Relaxed structures: Fm-3m NaCl(100) on P41212 MgAs4(101)

6 cells of NaCl(100) on 1 of MgAs4(101), with [001] along [010]; the film is strained by +0.5% and −2.7% in the plane and +0.7% along its normal. The learned potential PET-MAD placed the film on the substrate, for up to three pairs of terminations. DFT then relaxed up to 6 Å on each side of the interface, with the rest of the substrate held and the rest of the film rigid, and the same atoms of each slab alone.

The interface (80 As, 42 Cl, 20 Mg and 42 Na atoms), relaxed in r2SCAN+rVV10:
184
Lattice="5.4005 0 0 0 16.7407 0 0 0 57.6" pbc="T T F"
As 3.872 11.186 6.569
As 1.795 9.969 7.161
Mg 3.457 13.554 7.427
As 3.459 7.028 7.517
As 4.967 15.616 7.63
As 3.13 0.375 8.242
Mg 1.839 5.092 8.223
As 0.054 11.122 8.513
As 4.634 2.116 9.002
As 5.028 6.156 9.135
As 2.585 8.676 9.082
As 1.461 13.088 9.057
As 2.719 3.311 9.795
As 0.229 14.995 9.886
As 0.662 7.936 10.407
As 2.185 16.362 10.415
Mg 4.372 10.046 10.774
As 3.651 5.218 10.962
As 2.756 12.34 11.001
Mg 0.918 1.871 11.177
Mg 3.713 14.766 11.985
As 0.124 4.321 12.136
As 0.946 11.466 12.366
Mg 1.634 6.549 12.535
As 4.862 0.358 12.788
As 3.238 8.728 12.788
As 3.061 1.871 13.402
As 5.277 13.215 13.674
As 1.754 14.674 14.126
As 4.455 3.734 14.24
As 5.04 7.905 14.198
As 2.34 10.503 14.167
As 2.577 5.192 14.692
As 0.361 16.536 14.964
As 2.162 1.309 15.578
As 0.538 9.679 15.578
Mg 4.334 11.858 15.831
As 3.646 6.942 15.999
As 2.824 14.087 16.229
Mg 1.066 3.671 16.369
Mg 3.766 16.479 17.109
As 0.124 6.063 17.248
As 0.946 13.208 17.478
Mg 1.634 8.292 17.646
As 4.862 2.1 17.9
As 3.238 10.47 17.9
As 3.061 3.614 18.514
As 5.277 14.957 18.785
As 1.754 16.416 19.238
As 5.04 9.647 19.31
As 2.34 12.245 19.279
As 4.455 5.476 19.352
As 2.577 6.935 19.804
As 0.361 1.537 20.076
As 2.162 3.051 20.69
As 0.538 11.422 20.689
Mg 4.334 13.6 20.943
As 3.646 8.684 21.111
As 2.824 15.829 21.341
Mg 1.066 5.413 21.48
Mg 3.766 1.48 22.221
As 0.124 7.805 22.36
As 0.946 14.95 22.59
Mg 1.634 10.034 22.758
As 4.862 3.843 23.011
As 3.238 12.213 23.011
As 3.061 5.356 23.625
As 5.277 16.699 23.897
As 1.754 1.417 24.349
As 5.04 11.389 24.422
As 2.34 13.987 24.391
As 4.455 7.218 24.463
As 2.577 8.677 24.916
As 0.361 3.28 25.187
As 2.162 4.793 25.801
As 0.538 13.164 25.801
Mg 4.334 15.342 26.055
As 3.646 10.426 26.223
As 2.88 0.846 26.429
Mg 1.01 7.11 26.598
Mg 3.593 3.243 27.505
As 0.081 9.543 27.563
As 1.033 16.688 27.703
Mg 1.689 11.87 27.767
As 4.931 5.497 28.237
As 3.339 14.03 28.193
As 2.953 6.857 28.692
As 0.022 1.778 28.886
As 5.301 13.271 29.398
As 4.212 8.76 29.492
As 2.432 15.795 29.57
As 1.955 2.972 29.729
As 2.73 10.684 29.904
As 0.513 4.803 30.404
Mg 4.639 0.257 30.815
As 2.334 6.342 30.957
As 0.773 14.809 31.032
As 4.436 11.893 31.2
Mg 0.508 8.121 31.461
As 1.098 10.677 31.741
Cl 5.024 1.295 33.047
Na 5.098 4.23 33.275
Cl 5.336 7.16 33.693
Na 2.391 1.458 33.964
Na 2.61 12.566 33.953
Cl 2.444 4.174 34.103
Na 5.309 15.283 34.148
Cl 2.611 15.478 34.143
Na 2.646 6.941 34.165
Cl 2.802 9.671 34.401
Na 0.065 9.946 34.478
Cl 5.319 12.641 34.49
Cl 2.556 1.436 36.839
Na 2.559 4.2 36.901
Cl 5.258 4.206 36.938
Na 2.599 15.354 36.934
Cl 2.609 6.964 36.951
Cl 5.298 15.491 36.984
Na 5.255 1.479 37.108
Na 5.309 6.961 37.053
Cl 5.366 9.729 37.124
Na 2.666 9.822 37.08
Cl 2.614 12.6 37.053
Na 5.313 12.627 37.118
Na 2.601 1.429 39.82
Cl 5.301 1.429 39.82
Cl 2.601 4.219 39.82
Na 5.301 4.219 39.82
Na 2.601 7.009 39.82
Cl 5.301 7.009 39.82
Cl 2.601 9.799 39.82
Na 5.301 9.799 39.82
Na 2.601 12.589 39.82
Cl 5.301 12.589 39.82
Cl 2.601 15.38 39.82
Na 5.301 15.38 39.82
Cl 2.601 1.429 42.615
Na 5.301 1.429 42.615
Na 2.601 4.219 42.615
Cl 5.301 4.219 42.615
Cl 2.601 7.009 42.615
Na 5.301 7.009 42.615
Na 2.601 9.799 42.615
Cl 5.301 9.799 42.615
Cl 2.601 12.589 42.615
Na 5.301 12.589 42.615
Na 2.601 15.38 42.615
Cl 5.301 15.38 42.615
Na 2.601 1.429 45.41
Cl 5.301 1.429 45.41
Cl 2.601 4.219 45.41
Na 5.301 4.219 45.41
Na 2.601 7.009 45.41
Cl 5.301 7.009 45.41
Cl 2.601 9.799 45.41
Na 5.301 9.799 45.41
Na 2.601 12.589 45.41
Cl 5.301 12.589 45.41
Cl 2.601 15.38 45.41
Na 5.301 15.38 45.41
Cl 2.607 1.429 48.19
Na 5.312 1.436 48.222
Na 2.612 4.226 48.222
Cl 5.307 4.22 48.19
Cl 2.607 7.01 48.19
Na 5.312 7.016 48.222
Na 2.612 9.806 48.222
Cl 5.307 9.8 48.19
Cl 2.607 12.59 48.19
Na 5.312 12.597 48.222
Na 2.612 15.387 48.222
Cl 5.307 15.38 48.19
Na 2.606 1.432 50.941
Na 5.306 4.222 50.941
Na 2.606 7.012 50.941
Na 5.306 9.802 50.941
Na 2.606 12.592 50.941
Na 5.306 15.382 50.941
Cl 5.306 1.43 51.051
Cl 2.606 4.22 51.051
Cl 5.306 7.01 51.051
Cl 2.606 9.8 51.051
Cl 5.306 12.59 51.051
Cl 2.606 15.38 51.051

The strained slab of Fm-3m NaCl(100) alone (42 Cl and 42 Na atoms), relaxed in r2SCAN+rVV10:
84
Lattice="5.4005 0 0 0 16.7407 0 0 0 30.24" pbc="T T F"
Cl 5.301 1.431 6.692
Cl 2.604 4.219 6.688
Cl 5.307 7.01 6.689
Cl 2.604 9.799 6.69
Cl 5.3 12.591 6.688
Cl 2.6 15.38 6.687
Na 2.6 1.43 6.797
Na 5.305 4.224 6.802
Na 2.603 7.01 6.799
Na 5.304 9.8 6.799
Na 2.6 12.593 6.8
Na 5.301 15.383 6.8
Cl 2.599 1.428 9.542
Na 5.299 1.433 9.507
Na 2.604 4.218 9.5
Cl 5.303 4.22 9.543
Cl 2.607 7.006 9.543
Na 5.31 7.015 9.51
Na 2.606 9.797 9.504
Cl 5.305 9.796 9.542
Cl 2.598 12.586 9.541
Na 5.299 12.588 9.501
Na 2.6 15.379 9.503
Cl 5.3 15.38 9.543
Na 2.6 1.425 12.322
Cl 5.3 1.425 12.322
Cl 2.6 4.215 12.322
Na 5.3 4.215 12.322
Na 2.6 7.006 12.322
Cl 5.3 7.006 12.322
Cl 2.6 9.796 12.322
Na 5.3 9.796 12.322
Na 2.6 12.586 12.322
Cl 5.3 12.586 12.322
Cl 2.6 15.376 12.322
Na 5.3 15.376 12.322
Cl 2.6 1.425 15.117
Na 5.3 1.425 15.117
Na 2.6 4.215 15.117
Cl 5.3 4.215 15.117
Cl 2.6 7.006 15.117
Na 5.3 7.006 15.117
Na 2.6 9.796 15.117
Cl 5.3 9.796 15.117
Cl 2.6 12.586 15.117
Na 5.3 12.586 15.117
Na 2.6 15.376 15.117
Cl 5.3 15.376 15.117
Na 2.6 1.425 17.912
Cl 5.3 1.425 17.912
Cl 2.6 4.215 17.912
Na 5.3 4.215 17.912
Na 2.6 7.006 17.912
Cl 5.3 7.006 17.912
Cl 2.6 9.796 17.912
Na 5.3 9.796 17.912
Na 2.6 12.586 17.912
Cl 5.3 12.586 17.912
Cl 2.6 15.376 17.912
Na 5.3 15.376 17.912
Cl 2.606 1.426 20.693
Na 5.311 1.433 20.724
Na 2.611 4.223 20.724
Cl 5.306 4.216 20.693
Cl 2.606 7.006 20.693
Na 5.311 7.013 20.724
Na 2.611 9.803 20.724
Cl 5.306 9.796 20.693
Cl 2.606 12.586 20.693
Na 5.311 12.593 20.724
Na 2.611 15.383 20.724
Cl 5.306 15.377 20.693
Na 2.604 1.428 23.443
Na 5.305 4.218 23.443
Na 2.604 7.008 23.443
Na 5.305 9.798 23.443
Na 2.604 12.589 23.443
Na 5.305 15.379 23.443
Cl 5.305 1.426 23.553
Cl 2.604 4.216 23.553
Cl 5.305 7.006 23.553
Cl 2.604 9.796 23.553
Cl 5.305 12.586 23.553
Cl 2.604 15.377 23.553

The interface (80 As, 42 Cl, 20 Mg and 42 Na atoms), relaxed in r2SCAN+rVV10:
184
Lattice="5.4005 0 0 0 16.7407 0 0 0 57.6" pbc="T T F"
As 5.225 2.978 6.645
Mg 0.984 0.729 6.93
As 3.163 6.896 7.377
As 4.896 15.334 7.431
Mg 1.516 4.723 7.661
As 0.354 9.462 7.845
As 3.266 0.215 8.198
As 5.265 11.658 8.328
As 1.867 12.971 8.77
As 4.599 2.192 8.874
As 4.891 6.103 8.886
As 2.426 8.657 8.887
As 2.619 3.394 9.603
As 0.437 14.798 9.616
As 0.49 7.893 10.196
As 2.222 16.315 10.301
Mg 4.312 10.128 10.522
As 3.618 5.212 10.792
As 2.816 12.314 10.901
Mg 1.041 1.891 11.094
Mg 3.815 14.707 11.764
As 0.124 4.321 11.953
As 0.946 11.466 12.183
Mg 1.634 6.549 12.351
As 4.862 0.358 12.604
As 3.238 8.728 12.604
As 3.061 1.871 13.218
As 5.277 13.215 13.49
As 1.754 14.674 13.942
As 5.04 7.905 14.015
As 2.34 10.503 13.984
As 4.455 3.734 14.056
As 2.577 5.192 14.509
As 0.361 16.536 14.78
As 2.162 1.309 15.394
As 0.538 9.679 15.394
Mg 4.334 11.858 15.647
As 3.646 6.942 15.816
As 2.824 14.087 16.046
Mg 1.066 3.671 16.185
Mg 3.766 16.479 16.925
As 0.124 6.063 17.065
As 0.946 13.208 17.295
Mg 1.634 8.292 17.463
As 4.862 2.1 17.716
As 3.238 10.47 17.716
As 3.061 3.614 18.33
As 5.277 14.957 18.602
As 5.04 9.647 19.127
As 2.34 12.245 19.095
As 1.754 16.416 19.054
As 4.455 5.476 19.168
As 2.577 6.935 19.62
As 0.361 1.537 19.892
As 2.162 3.051 20.506
As 0.538 11.422 20.506
Mg 4.334 13.6 20.759
As 3.646 8.684 20.927
As 2.824 15.829 21.157
Mg 1.066 5.413 21.297
Mg 3.766 1.48 22.037
As 0.124 7.805 22.177
As 0.946 14.95 22.407
Mg 1.634 10.034 22.575
As 4.862 3.843 22.828
As 3.238 12.213 22.828
As 3.061 5.356 23.442
As 5.277 16.699 23.713
As 1.754 1.417 24.166
As 5.04 11.389 24.238
As 2.34 13.987 24.207
As 4.455 7.218 24.28
As 2.577 8.677 24.732
As 0.361 3.28 25.004
As 2.162 4.793 25.618
As 0.538 13.164 25.618
Mg 4.334 15.342 25.871
As 3.646 10.426 26.039
As 2.84 0.803 26.246
Mg 1.108 7.173 26.477
Mg 3.757 3.259 27.088
As 0.083 9.552 27.335
As 0.934 16.682 27.436
Mg 1.639 11.675 27.679
As 4.879 5.599 27.947
As 3.195 13.925 28.187
As 5.298 1.756 28.608
As 3.092 7.121 28.608
As 1.843 3.05 29.225
As 2.262 15.857 29.347
As 5.253 13.296 29.436
As 4.479 8.976 29.482
As 2.505 10.333 29.96
As 0.513 4.971 30.053
As 3.179 12.533 30.464
Mg 4.252 0.512 30.667
As 2.168 6.592 30.777
As 0.536 15.107 30.885
As 2.434 2.252 31.408
Mg 3.683 4.515 31.549
Cl 3.609 15.98 33.903
Cl 3.744 4.858 34.007
Na 0.933 10.372 34.037
Cl 0.905 7.536 34.131
Na 3.603 7.722 34.058
Cl 3.632 10.418 34.065
Cl 0.891 13.139 34.129
Na 3.589 13.184 34.079
Na 0.915 15.926 34.07
Na 3.502 1.949 34.246
Na 1.027 4.744 34.206
Cl 0.781 2.001 34.393
Cl 0.934 4.821 36.941
Na 0.907 7.625 36.901
Cl 3.608 7.588 36.899
Cl 0.914 10.382 36.914
Na 3.614 10.411 36.87
Na 0.9 13.162 36.891
Cl 3.601 13.202 36.912
Cl 0.903 15.951 36.91
Na 3.604 15.966 36.866
Na 0.867 1.995 37.028
Cl 3.565 2.042 36.983
Na 3.636 4.83 36.979
Cl 0.904 2.024 39.728
Na 3.604 2.024 39.728
Na 0.904 4.814 39.728
Cl 3.604 4.814 39.728
Cl 0.904 7.604 39.728
Na 3.604 7.604 39.728
Na 0.904 10.394 39.728
Cl 3.604 10.394 39.728
Cl 0.904 13.184 39.728
Na 3.604 13.184 39.728
Na 0.904 15.974 39.728
Cl 3.604 15.974 39.728
Na 0.904 2.024 42.524
Cl 3.604 2.024 42.524
Cl 0.904 4.814 42.524
Na 3.604 4.814 42.524
Na 0.904 7.604 42.524
Cl 3.604 7.604 42.524
Cl 0.904 10.394 42.524
Na 3.604 10.394 42.524
Na 0.904 13.184 42.524
Cl 3.604 13.184 42.524
Cl 0.904 15.974 42.524
Na 3.604 15.974 42.524
Cl 0.904 2.024 45.319
Na 3.604 2.024 45.319
Na 0.904 4.814 45.319
Cl 3.604 4.814 45.319
Cl 0.904 7.604 45.319
Na 3.604 7.604 45.319
Na 0.904 10.394 45.319
Cl 3.604 10.394 45.319
Cl 0.904 13.184 45.319
Na 3.604 13.184 45.319
Na 0.904 15.974 45.319
Cl 3.604 15.974 45.319
Na 0.915 2.031 48.13
Cl 3.61 2.024 48.099
Cl 0.91 4.814 48.099
Na 3.615 4.821 48.13
Na 0.915 7.611 48.13
Cl 3.61 7.604 48.099
Cl 0.91 10.395 48.099
Na 3.615 10.401 48.13
Na 0.915 13.191 48.13
Cl 3.61 13.185 48.099
Cl 0.91 15.975 48.099
Na 3.615 15.981 48.13
Na 3.609 2.026 50.85
Na 0.909 4.816 50.85
Na 3.609 7.607 50.85
Na 0.909 10.397 50.85
Na 3.609 13.187 50.85
Na 0.909 15.977 50.85
Cl 0.909 2.024 50.96
Cl 3.609 4.814 50.96
Cl 0.909 7.604 50.96
Cl 3.609 10.395 50.96
Cl 0.909 13.185 50.96
Cl 3.609 15.975 50.96

The interface (80 As, 42 Cl, 20 Mg and 42 Na atoms), relaxed in r2SCAN+rVV10:
184
Lattice="5.4005 0 0 0 16.7407 0 0 0 60.48" pbc="T T F"
As 2.727 11.037 7.217
Mg 4.22 9.069 7.939
As 1.197 9.936 8.675
Mg 3.658 12.963 8.781
As 3.239 6.933 9.113
As 4.88 15.348 9.086
As 3.118 0.174 9.706
As 5.343 11.444 10.101
As 5.087 6.097 10.481
As 2.398 8.735 10.514
As 4.491 1.956 10.646
As 1.705 12.967 10.61
As 2.69 3.366 11.026
As 0.285 14.821 11.306
As 0.562 7.895 11.86
As 2.109 16.323 11.865
Mg 4.353 10.052 12.162
As 3.65 5.179 12.295
As 2.854 12.335 12.63
Mg 1.023 1.908 12.663
Mg 3.733 14.776 13.412
As 0.124 4.321 13.563
As 0.946 11.466 13.793
Mg 1.634 6.549 13.961
As 4.862 0.358 14.214
As 3.238 8.728 14.215
As 3.061 1.871 14.829
As 5.277 13.215 15.1
As 5.04 7.905 15.625
As 2.34 10.503 15.594
As 1.754 14.674 15.552
As 4.455 3.734 15.666
As 2.577 5.192 16.119
As 0.361 16.536 16.39
As 2.162 1.309 17.005
As 0.538 9.679 17.004
Mg 4.334 11.858 17.258
As 3.646 6.942 17.426
As 2.824 14.087 17.656
Mg 1.066 3.671 17.795
Mg 3.766 16.479 18.536
As 0.124 6.063 18.675
As 0.946 13.208 18.905
Mg 1.634 8.292 19.073
As 4.862 2.1 19.326
As 3.238 10.47 19.326
As 3.061 3.614 19.94
As 5.277 14.957 20.212
As 5.04 9.647 20.737
As 2.34 12.245 20.706
As 1.754 16.416 20.664
As 4.455 5.476 20.778
As 2.577 6.935 21.231
As 0.361 1.537 21.502
As 2.162 3.051 22.116
As 0.538 11.422 22.116
Mg 4.334 13.6 22.369
As 3.646 8.684 22.538
As 2.824 15.829 22.768
Mg 1.066 5.413 22.907
Mg 3.766 1.48 23.647
As 0.124 7.805 23.787
As 0.946 14.95 24.017
Mg 1.634 10.034 24.185
As 4.862 3.843 24.438
As 3.238 12.213 24.438
As 3.061 5.356 25.052
As 5.277 16.699 25.324
As 1.754 1.417 25.776
As 5.04 11.389 25.849
As 2.34 13.987 25.817
As 4.455 7.218 25.89
As 2.577 8.677 26.342
As 0.361 3.28 26.614
As 2.162 4.793 27.228
As 0.538 13.164 27.228
Mg 4.334 15.342 27.481
As 3.646 10.426 27.649
As 2.838 0.832 27.891
Mg 1.036 7.119 28.026
Mg 3.784 3.242 28.737
As 0.145 9.532 28.829
As 0.965 16.678 29.144
Mg 1.615 11.821 29.314
As 4.832 5.549 29.634
As 3.207 13.997 29.584
As 2.983 7.048 30.211
As 5.338 1.644 30.585
As 1.596 3.237 30.569
As 4.415 8.925 30.865
As 5.046 13.18 30.941
As 2.348 15.789 30.982
As 2.602 10.42 31.411
As 0.357 4.936 31.829
As 0.429 15.021 32.314
As 2.237 6.403 32.436
Mg 0.986 8.721 32.646
As 3.838 12.015 32.765
As 0.248 10.915 33.82
Mg 1.556 13.147 33.762
Cl 1.31 13.94 36.117
Na 1.212 0.054 36.351
Cl 1.196 2.758 36.358
Na 3.896 2.784 36.378
Na 1.187 5.516 36.398
Cl 3.886 5.556 36.391
Cl 1.156 8.268 36.374
Na 3.85 8.366 36.416
Cl 3.915 16.663 36.366
Na 3.996 13.91 36.521
Na 0.984 10.993 36.629
Cl 3.658 11.19 36.681
Cl 3.875 2.738 39.21
Na 1.175 2.75 39.188
Cl 1.167 5.523 39.231
Na 3.867 5.535 39.188
Na 1.152 8.29 39.217
Cl 3.852 8.326 39.238
Cl 3.893 13.936 39.237
Cl 1.182 16.663 39.178
Na 3.881 16.729 39.193
Cl 1.094 11.142 39.316
Na 3.796 11.099 39.336
Na 1.196 13.91 39.293
Cl 1.16 2.746 42.04
Na 3.86 2.746 42.04
Na 1.16 5.536 42.04
Cl 3.86 5.536 42.04
Cl 1.16 8.326 42.04
Na 3.86 8.326 42.04
Na 1.16 11.116 42.04
Cl 3.86 11.116 42.04
Cl 1.16 13.906 42.04
Na 3.86 13.906 42.04
Na 1.16 16.696 42.04
Cl 3.86 16.696 42.04
Na 1.16 2.746 44.835
Cl 3.86 2.746 44.835
Cl 1.16 5.536 44.835
Na 3.86 5.536 44.835
Na 1.16 8.326 44.835
Cl 3.86 8.326 44.835
Cl 1.16 11.116 44.835
Na 3.86 11.116 44.835
Na 1.16 13.906 44.835
Cl 3.86 13.906 44.835
Cl 1.16 16.696 44.835
Na 3.86 16.696 44.835
Cl 1.16 2.746 47.63
Na 3.86 2.746 47.63
Na 1.16 5.536 47.63
Cl 3.86 5.536 47.63
Cl 1.16 8.326 47.63
Na 3.86 8.326 47.63
Na 1.16 11.116 47.63
Cl 3.86 11.116 47.63
Cl 1.16 13.906 47.63
Na 3.86 13.906 47.63
Na 1.16 16.696 47.63
Cl 3.86 16.696 47.63
Cl 3.866 2.746 50.411
Na 1.171 2.753 50.442
Cl 1.166 5.537 50.411
Na 3.871 5.543 50.442
Na 1.171 8.333 50.442
Cl 3.866 8.327 50.411
Cl 1.166 11.117 50.411
Na 3.871 11.123 50.442
Na 1.171 13.913 50.442
Cl 3.866 13.907 50.411
Cl 1.166 16.697 50.411
Na 3.871 16.704 50.442
Na 3.865 2.748 53.162
Na 1.164 5.539 53.162
Na 3.865 8.329 53.162
Na 1.164 11.119 53.162
Na 3.865 13.909 53.162
Na 1.164 16.699 53.162
Cl 1.164 2.746 53.272
Cl 3.865 5.537 53.272
Cl 1.164 8.327 53.272
Cl 3.865 11.117 53.272
Cl 1.164 13.907 53.272
Cl 3.865 16.697 53.272
